Relaxed point defects in BaZrSe3 (Pnma)

Each is one defect in a periodic cell, named by the atoms that it adds and removes. Nearby atoms may have rearranged, and its site needn't be the most stable one. Unless it was free, the lattice is the bulk crystal's, which may come from another functional.

Zr in place of one Se atom (Ba12Se35Zr13, charge +5, atomic moments summing to 0.6 μB), relaxed in r2SCAN+rVV10:
60
Lattice="-9.0631 -4.0348 0 0 -12.1043 0 0 4.0348 14.9576" pbc="T T T"
Se -2.932 -11.086 0.087
Se -2.92 -7.062 0.116
Se -3.015 -3.023 0.08
Zr -7.717 -10.611 0.698
Zr -7.658 -3.517 0.663
Zr -7.524 -7.085 0.955
Se -0.222 -9.072 1.68
Se -0.317 -4.928 1.673
Se -0.26 -1.116 1.655
Zr -6.88 -13.123 2.277
Ba -3.401 -0.993 2.568
Ba -3.799 -9.014 2.665
Ba -3.799 -5.08 2.652
Se -6.353 -10.949 3.32
Se -6.411 -7.036 3.271
Se -6.377 -3.197 3.318
Se -1.958 -11.081 4.435
Se -1.885 -7.022 4.381
Se -1.949 -3.045 4.412
Ba -8.411 -9.02 4.968
Ba -8.495 -5.073 5.026
Ba -8.682 -13.091 5.225
Se -4.775 -9.084 5.961
Se -4.76 -5.012 5.962
Zr -3.15 -7.042 6.61
Zr -2.933 -10.823 6.8
Zr -2.871 -3.303 6.785
Se -7.431 -11.133 7.438
Se -7.477 -2.994 7.438
Se -7.524 -7.057 7.484
Se -1.709 -1.005 7.545
Se -1.417 -5.153 7.647
Se -1.514 -8.981 7.748
Zr -5.998 -9.036 8.491
Zr -6 -5.068 8.485
Zr -6.138 -1.029 8.63
Se -4.307 -2.966 9.049
Se -4.32 -11.171 9.066
Se -4.262 -7.044 9.123
Ba -0.539 -3.011 10.118
Ba -0.585 0.956 10.14
Ba -0.537 -7.043 10.176
Se -7.086 -9.079 10.788
Se -7.098 -5.039 10.772
Se -7.173 -1.034 10.869
Se -2.567 -9.078 11.722
Se -2.538 -5.033 11.746
Se -2.571 -1.04 11.748
Ba -5.074 -7.05 12.378
Ba -5.059 -3.06 12.374
Ba -5.064 0.993 12.361
Se -8.79 -11.096 13.385
Se -8.779 -7.051 13.381
Se -8.782 -3.043 13.407
Zr -1.504 -0.937 14.033
Zr -1.476 2.934 13.994
Zr -1.532 -5.021 14.054
Se -5.979 -9.101 14.948
Se -5.896 -4.986 14.913
Se -5.895 -1.112 14.867

Zr in place of one Ba atom (Ba11Se36Zr13, charge +2), relaxed in r2SCAN+rVV10:
60
Lattice="-9.0631 -4.0348 0 0 -12.1043 0 0 4.0348 14.9576" pbc="T T T"
Se -3.102 -11.016 0.099
Se -3.057 -7.141 0.12
Se -3.021 -3.049 0.072
Zr -7.601 -15.053 0.856
Zr -7.607 -11.16 0.864
Zr -7.682 -7.061 1.041
Se -0.226 -5.088 1.549
Se -0.229 -9.079 1.575
Se -0.234 -0.959 1.558
Ba -3.932 -13.124 2.624
Ba -3.85 -5.046 2.619
Ba -3.879 -9.057 2.67
Se -6.431 -11.049 3.138
Se -6.435 -3.081 3.133
Se -6.444 -7.044 3.228
Se -1.905 -11.094 4.265
Se -1.878 -7.056 4.294
Se -1.896 -3.027 4.272
Ba -8.38 -13.112 4.88
Ba -8.415 -9.075 4.938
Ba -8.445 -5.03 4.918
Se -4.772 -9.068 5.921
Se -4.752 -5.037 5.901
Se -4.761 -1.019 5.901
Zr -3.031 -11.078 6.564
Zr -3.009 -7.085 6.598
Zr -2.982 -3.049 6.604
Se -7.489 -11.135 7.482
Se -7.488 -7.019 7.486
Se -7.513 -3.022 7.475
Se -1.508 -1 7.546
Se -1.497 -9.08 7.558
Se -1.487 -5.054 7.576
Zr -5.884 -4.99 8.328
Zr -5.891 -1.041 8.332
Zr -5.983 -9.063 8.437
Se -4.246 -11.108 9.077
Se -4.247 -7.045 9.084
Se -4.213 -3.024 9.071
Ba -0.59 -7.07 10.12
Ba -0.563 -3.018 10.108
Ba -0.784 0.99 10.051
Se -7.092 -9.089 10.741
Se -7.038 -4.855 10.815
Se -7.043 -1.178 10.82
Se -2.579 -4.992 11.715
Se -2.635 -1.114 11.737
Se -2.635 -9.054 11.759
Ba -5.101 -6.977 12.323
Ba -5.073 0.932 12.344
Zr -6.639 -3.015 12.683
Se -8.876 -11.132 13.377
Se -8.843 -7.047 13.365
Se -9.056 -3.025 13.41
Zr -1.505 -5.013 13.975
Zr -1.654 -8.918 14.109
Zr -1.664 -1.187 14.059
Se -6.139 -4.87 14.672
Se -6.117 -1.182 14.683
Se -6.052 -9.077 14.817
